Relaxed structures from a DFT study of the aqueous equilibrium [HfCl3(H2O)5]⁺ + Cl⁻ ⇌ [HfCl4(H2O)2] + 3 H2O

They can include metastable forms and fragments. Learned potentials proposed many of the starting structures.

A dissolved species with 12 outer waters (4 Cl, 30 H, 1 Hf and 15 O atoms, singlet), relaxed in B3LYP-D4 in a continuum of water:
50
pbc="F F F"
Hf -1.302 1.649 -1.713
Cl -1.289 -0.33 -3.255
Cl -3.786 1.42 -1.255
Cl -0.953 3.472 -0.046
Cl -2.298 3.27 -3.416
O -1.53 0.204 -0.069
O 0.685 0.996 -0.928
O 0.35 2.437 -3.023
H 1.293 2.095 -3.098
H 1.129 0.232 -1.393
H -2.341 -0.299 0.194
H 1.403 1.669 -0.757
H 0.12 2.942 -3.818
H -0.758 -0.202 0.409
O 0.356 -0.889 1.512
H -0.3 -1.277 2.136
H 0.581 -0.005 1.883
O 3.182 1.894 2.085
H 2.238 1.849 2.367
H 3.591 2.554 2.664
O 0.472 1.722 2.461
H -0.257 1.502 3.096
H 0.046 2.21 1.733
O -0.148 -4.334 -0.742
H -0.34 -4.915 0.009
H 0.583 -3.747 -0.432
O -2.395 -2.908 -1.426
H -1.575 -3.405 -1.181
H -2.083 -2.161 -1.969
O 2.737 2.644 -0.48
H 2.498 3.583 -0.48
H 2.988 2.431 0.458
O -1.53 0.86 4.104
H -2.357 1.353 3.993
H -1.717 -0.039 3.743
O 1.921 -1.005 -2.193
H 1.26 -1.377 -2.798
H 1.988 -1.647 -1.441
O 2.858 1.561 -3.089
H 3.088 1.947 -2.219
H 2.731 0.611 -2.893
O 1.822 -2.566 0.017
H 1.374 -1.944 0.649
H 2.615 -2.89 0.47
O -1.824 -1.664 2.993
H -1.964 -2.448 3.544
H -2.458 -1.736 2.237
O -3.337 -1.618 0.729
H -3.07 -2.186 -0.047
H -4.299 -1.515 0.678
